Relaxed surfaces of Hg4SeS3 (C2)

Miller indices refer to the conventional cell with roughly a = 15.0 Å, b = 8.6 Å, c = 9.7 Å, beta = 90.1°. A slab's termination, or an adsorbate's site, needn't be the most stable one. Unless it was free, the lattice is the bulk crystal's, which may come from another functional.

A (110) slab (24 Hg, 18 S and 6 Se atoms), relaxed in r2SCAN with the first 20 atoms held:
48
Lattice="8.6235 0 0 0.0074 9.7066 0 0 0 28.9421" pbc="T T F"
Hg 1.596 1.595 11.632
Hg 5.938 1.634 11.624
S 0.102 3.168 12.596
S 4.465 3.249 12.554
Hg 3.274 8.105 12.556
Hg 7.579 8.075 12.57
Hg 1.554 4.795 13.544
Hg 5.936 4.855 13.519
S 7.508 6.462 14.311
Se 3.205 6.437 14.4
Se 5.341 0.002 14.542
S 1.059 0.003 14.58
Hg 8.099 1.606 15.348
Hg 3.681 1.642 15.408
Se 6.536 3.275 16.327
Hg 1.116 8.116 16.336
S 2.238 3.262 16.393
Hg 5.426 8.071 16.414
Hg 3.726 4.857 17.343
Hg 8.103 4.918 17.328
Se 1.012 9.622 6.984
S 5.411 9.657 7.117
Hg 3.784 1.464 7.949
Hg 7.995 1.492 7.983
Se 2.268 3.241 8.761
S 6.607 3.19 8.902
Hg 0.992 8.086 8.902
Hg 5.369 8.145 8.903
Hg 3.848 4.837 9.785
Hg 8.094 4.785 9.806
S 0.967 6.444 10.607
S 5.345 6.502 10.592
S 3.146 9.704 10.806
S 7.488 9.704 10.853
S 5.293 6.457 18.147
S 1.018 6.551 18.107
S 3.146 0.021 18.4
S 7.436 0.012 18.374
Hg 1.652 1.689 19.182
Hg 5.951 1.676 19.182
S 0.169 3.296 20.062
S 4.458 3.26 20.088
Hg 3.149 8.045 20.055
Hg 7.47 8.074 20.074
Hg 1.601 4.966 20.928
Hg 5.862 4.949 20.981
S 3.181 6.485 21.804
Se 7.501 6.516 21.972

A (100) slab (24 Hg, 18 S and 6 Se atoms), relaxed in r2SCAN:
48
Lattice="8.6308 0 0 0 9.7066 0 0 0 32.6875" pbc="T T F"
Se 7.55 6.384 7.027
Hg 6.072 8.019 8.068
Hg 7.481 4.836 8.931
S 4.557 9.611 8.91
Hg 6.044 1.478 9.8
S 7.445 3.168 10.618
S 0.945 6.414 10.848
S 5.354 6.394 10.871
Hg 3.798 8.057 11.563
Hg 8.04 7.957 11.771
Se 2.231 0.042 12.486
Hg 5.421 4.805 12.61
Hg 0.961 4.882 12.641
S 6.624 9.656 12.62
Hg 8.079 1.595 13.529
Hg 3.816 1.605 13.552
S 0.962 3.239 14.337
S 5.365 3.212 14.362
Se 3.182 6.467 14.513
S 7.474 6.517 14.598
Hg 5.892 8.096 15.396
Hg 1.567 8.157 15.359
Hg 7.564 4.895 16.33
S 4.407 9.691 16.325
S 0.091 0.022 16.363
Hg 3.249 4.818 16.357
Hg 1.576 1.617 17.291
Hg 5.883 1.557 17.328
S 3.159 3.196 18.089
Se 7.497 3.246 18.175
S 1.05 6.501 18.326
S 5.277 6.474 18.351
Hg 8.131 8.108 19.135
Hg 3.764 8.118 19.158
Hg 5.277 4.831 20.047
S 2.309 0.058 20.067
Hg 1.106 4.908 20.078
Se 6.546 9.671 20.201
Hg 3.725 1.757 20.917
Hg 8.114 1.656 21.124
S 1.039 3.319 21.817
S 5.26 3.299 21.839
S 3.129 6.545 22.07
Hg 1.729 8.235 22.888
S 0.241 0.103 23.777
Hg 3.166 4.877 23.757
Hg 1.756 1.694 24.619
Se 3.234 3.329 25.661

A (110) slab (24 Hg, 18 S and 6 Se atoms), relaxed in r2SCAN with the first 20 atoms held:
48
Lattice="8.6235 0 0 0.0074 9.7066 0 0 0 28.9701" pbc="T T F"
Hg 3.794 1.603 11.618
Hg 8 1.639 11.679
Se 2.232 3.272 12.597
Hg 5.435 8.113 12.606
S 6.557 3.259 12.663
Hg 1.122 8.067 12.684
Hg 3.798 4.915 13.599
Hg 8.045 4.854 13.613
S 0.989 6.448 14.428
S 5.345 6.541 14.383
S 3.142 0 14.542
S 7.48 0.001 14.584
Hg 1.596 1.595 15.375
Hg 5.938 1.634 15.367
S 0.102 3.168 16.339
S 4.465 3.249 16.297
Hg 3.274 8.105 16.299
Hg 7.579 8.075 16.313
Hg 1.554 4.795 17.286
Hg 5.936 4.855 17.262
S 7.489 9.687 7.031
S 3.185 9.654 7.06
Hg 1.62 1.494 7.931
Hg 5.91 1.475 7.942
S 4.457 3.105 8.833
S 0.198 3.172 8.788
Hg 3.176 8.101 8.81
Hg 7.478 8.155 8.81
Hg 5.929 4.718 9.728
Hg 1.681 4.78 9.682
S 3.199 6.432 10.471
Se 7.521 6.42 10.571
Se 1.043 9.701 10.824
S 5.384 9.7 10.858
S 7.504 6.466 18.049
Se 3.208 6.439 18.128
S 1.049 0.035 18.365
Se 5.343 0.025 18.387
Hg 3.743 1.726 19.241
Hg 8.16 1.687 19.166
Hg 1.033 8.104 20.056
S 2.273 3.325 20.176
Se 6.587 3.314 20.158
Hg 5.318 8.015 20.166
Hg 8.094 5.079 21.003
Hg 3.714 4.983 21.057
S 5.306 6.485 21.944
S 1.04 6.62 21.865

A (310) slab (36 Hg, 27 S and 9 Se atoms), relaxed in r2SCAN with the first 44 atoms held:
72
Lattice="9.7066 0 0 -0.0065 14.9448 0 0 0 30.2735" pbc="T T F"
Hg 1.632 7.545 11.382
S 9.696 13.183 11.433
Hg 1.583 14.939 11.381
S 3.162 1.771 11.468
Se 9.7 5.673 11.463
S 3.251 9.288 11.512
S 6.455 3.686 12.343
S 6.532 11.2 12.394
Hg 4.789 0.988 13.014
Hg 8.095 13.953 13.017
Hg 8.062 6.541 13.123
Hg 4.847 8.475 13.079
Hg 1.599 3.689 13.538
Hg 1.626 11.175 13.545
Se 3.267 5.533 13.604
S 9.7 9.447 13.639
S 3.239 12.917 13.613
S 9.704 1.933 13.666
S 6.443 7.527 14.567
Se 6.426 14.933 14.58
Hg 8.11 2.767 15.212
Hg 8.068 10.231 15.182
Hg 4.847 12.126 15.184
Hg 4.911 4.678 15.254
Hg 1.638 0.077 15.694
S 9.703 5.715 15.745
Hg 1.59 7.471 15.693
S 3.257 1.82 15.824
S 3.162 9.248 15.78
Se -0.007 13.15 15.774
S 6.538 3.732 16.706
S 6.455 11.163 16.655
Hg 8.101 6.485 17.329
Hg 4.789 8.465 17.326
Hg 4.853 1.007 17.39
Hg 8.062 14.017 17.435
Hg 1.632 3.707 17.857
S 3.246 5.448 17.925
Hg 1.599 11.166 17.85
Se 3.267 13.009 17.916
S 0 1.979 17.951
S -0.003 9.409 17.978
S 6.449 0.059 18.878
Se 6.433 7.465 18.892
Se 9.673 13.205 7.068
S 3.222 1.806 7.229
Hg 1.628 0.073 7.255
Hg 4.77 0.892 8.735
Hg 8.122 14.174 8.712
Se 3.265 12.886 9.239
S 0.021 2.051 9.341
Hg 1.728 3.702 9.333
Hg 1.483 11.172 9.316
S 3.28 5.48 9.354
S 9.665 9.37 9.399
S 6.456 0.068 10.164
Hg 8.121 2.825 10.892
Hg 4.795 4.569 10.899
Hg 4.85 12.06 10.946
Hg 8.178 10.301 10.956
Hg 8.015 2.813 19.39
Hg 4.9 4.592 19.387
Hg 8.073 10.311 19.425
Hg 5.021 12.137 19.434
Hg 1.596 0.045 20.07
S 3.225 1.746 20.125
S 9.666 13.289 20.095
S 6.463 3.698 20.913
S 6.558 11.241 20.969
Hg 4.901 0.946 21.608
Hg 7.998 14.047 21.607
Se 6.44 0.002 23.268

A (010) slab (36 Hg, 27 S and 9 Se atoms), relaxed in r2SCAN with the first 32 atoms held:
72
Lattice="9.7066 0 0 -0.0131 14.9321 0 0 0 28.1451" pbc="T T F"
S -0.003 3.689 11.385
S -0.011 11.243 11.385
S 6.455 5.711 12.243
S 3.239 9.222 12.243
Hg 4.847 7.466 12.343
Hg 4.853 0 12.444
S 3.257 1.763 12.366
S 6.436 13.169 12.366
Hg 1.599 4.677 12.843
Hg 8.095 10.256 12.843
Hg 8.11 2.766 12.88
Hg 1.583 12.166 12.88
Se -0.007 7.466 13.525
S 0 0 13.566
S 6.538 1.954 14.463
Se 3.267 5.541 14.473
Se 6.426 9.391 14.473
S 3.155 12.978 14.463
Hg 4.911 3.684 14.557
Hg 4.783 11.248 14.557
Hg 1.632 0.945 15.016
Hg 8.061 13.987 15.016
Hg 8.062 6.461 15.106
Hg 1.632 8.471 15.106
S -0.004 3.777 15.701
S -0.009 11.155 15.701
S 3.246 1.755 16.559
S 6.448 13.177 16.559
Hg 4.853 0 16.659
S 6.443 5.703 16.681
S 3.251 9.229 16.681
Hg 4.847 7.466 16.76
S 0.01 3.829 7.069
S 9.684 11.103 7.069
Hg 8.183 2.908 8.582
Hg 1.51 4.682 8.638
Hg 8.183 10.25 8.638
Hg 1.511 12.024 8.582
Se 0 0 9.219
S -0.007 7.466 9.285
Se 6.426 1.963 10.047
Se 3.268 12.969 10.047
S 3.141 5.493 10.143
S 6.552 9.439 10.143
Hg 4.779 3.791 10.185
Hg 4.914 11.141 10.185
Hg 8.117 6.574 10.796
Hg 1.577 8.358 10.796
Hg 1.587 0.937 10.878
Hg 8.106 13.995 10.878
Hg 8.076 2.836 17.15
Hg 1.613 4.671 17.18
Hg 8.081 10.261 17.18
Hg 1.617 12.096 17.15
Se 0 0 17.921
S -0.007 7.466 17.962
Se 6.478 1.98 18.823
S 3.136 5.488 18.782
S 6.558 9.444 18.782
Se 3.216 12.952 18.823
Hg 4.782 3.784 18.928
Hg 4.911 11.148 18.928
Hg 1.756 0.872 19.437
Hg 7.989 6.647 19.375
Hg 1.705 8.285 19.375
Hg 7.937 14.06 19.437
Hg 4.847 7.466 20.805
Hg 4.853 0 20.916
S 6.428 5.737 20.879
S 3.266 9.195 20.879
S 3.293 1.756 20.986
S 6.4 13.177 20.986
